Crystal record: NaLiRaSnS4 (I-4)

This crystal was derived from Li2RaSnSe4 (I-42m; itself a constructed crystal) by replacing 50% of the Li by Na in an ordered pattern, then replacing Se by S.

Method
We optimised the atoms and lattice with plane-wave HSE06 in VASP, keeping the symmetry. For comparison we relaxed it with r2SCAN (VASP) and the machine-learned potential PET-MAD-S 1.6.

Computing times, on virtual CPUs of a shared Intel Xeon server
Method | k-points | One run
HSE06 (VASP) | 2×2×2 | 4.2 min on 1 CPU
r2SCAN (VASP) | 5×5×5 | 4.3 min on 1 CPU
mBJ (VASP) | 5×5×5 | 4.1 min on 1 CPU
TASK (VASP) | 5×5×5 | 17 min on 1 CPU
M06-2X (VASP) | 3×3×3 | 3.2 min on 6 CPUs
HSE06+BSE (VASP) | 5×5×5 | 39 min on 16 CPUs
PET-MAD-S 1.6 | n/a | under 1 s on 1 CPU
One run is the wall time to compute the 8-atom cell from scratch, at fixed geometry with those k-points, plus any analysis of its bands, orbitals and charges, which differs between methods. Semilocal runs correct the energies, forces and stresses of HSE06 (VASP) for a coarse k-mesh, and a single run's time leaves them out. The time of a method with +BSE in its name includes its semilocal bands and screening, but not the run whose gap it borrows.

Spin-orbit coupling is left out of the properties listed below, though the crystal holds Ra. The formation energy's elemental references include the S8 molecule. Optical values are for the mean permittivity over polarisations, from direct transitions, broadened by 0.1 eV or more, and lack excitons, local fields and phonons. They have a k-mesh of their own (8×8×8), which can leave them a few per cent off. For HSE06 they come from its own bands, often on a coarser mesh. The onset of absorption is not the band gap. In tests on known crystals, it was typically 23% too low in PBEsol and 8% too low in r2SCAN, but 9% too high with the hybrid HSE06. In tests on transparent crystals, the index at 589 nm was typically 11% too high in PBEsol and 6% too high in r2SCAN, and 3 or 4% off with the hybrid HSE06. The HSE06 k-mesh is coarse, which can put its gap about 0.1 eV off.

Structure
The crystal is tetragonal, I-4 (No. 82), with a = 7.029 Å, c = 8.392 Å. Its sites are Na 2c (0, 1/2, 1/4); Li 2d (1/2, 0, 1/4); S 8g (0.212, 0.180, 0.336); Sn 2b (0, 0, 1/2); Ra 2a (0, 0, 0).

Properties
Band gap (eV): HSE06 gives 3.77, r2SCAN gives 3.15
Formation energy (eV/atom): HSE06 gives −1.313, r2SCAN gives −1.422, PET-MAD-S 1.6 gives −1.406
Volume per atom (Å³): HSE06 gives 25.91, r2SCAN gives 25.99, PET-MAD-S 1.6 gives 26.41
Onset of strong absorption (10 per μm), in eV: HSE06 gives 4.32, r2SCAN gives 3.59
Reflectance at 589 nm (%): HSE06 gives 13.5, r2SCAN gives 15.5
Refractive index at 589 nm: HSE06 gives 2.16, r2SCAN gives 2.30

In HSE06 the gap is nearly direct; the valence edge is mainly S p; the conduction edge is mainly S s, S p and Sn s. M06-2X typically makes a semiconductor's gap 2.3 eV too wide. The hybrid M06-2X in the program VASP disagrees on the band gap, giving 5.89 eV. Excitons were added by the Bethe-Salpeter equation (HSE06+BSE, in VASP), on r2SCAN bands moved rigidly to the gap of HSE06. In tests, such excitons' binding energies lay 10 to 90% above those of published calculations. The ions are held still. In a polar crystal their screening weakens the real binding, at times severalfold if it is well under 1 eV. The equation's k-mesh and limited bands can put its refractive index 5% off, or 10% near the absorption edge. HSE06's gap is often 1 to 3 eV too narrow in a wide-gap crystal, and about 1 eV in a thin film, which puts the excitons too low by as much, and an index up to 15% too high. In HSE06+BSE, the lowest direct exciton's binding energy is 0.57 eV and the mean refractive index at 589 nm is 2.36. The binding energy counts from the smallest direct gap, and that exciton is dark or weak.

Stability
At 0 K, PET-MAD-S 1.6 finds no imaginary vibration in a supercell of 64 atoms.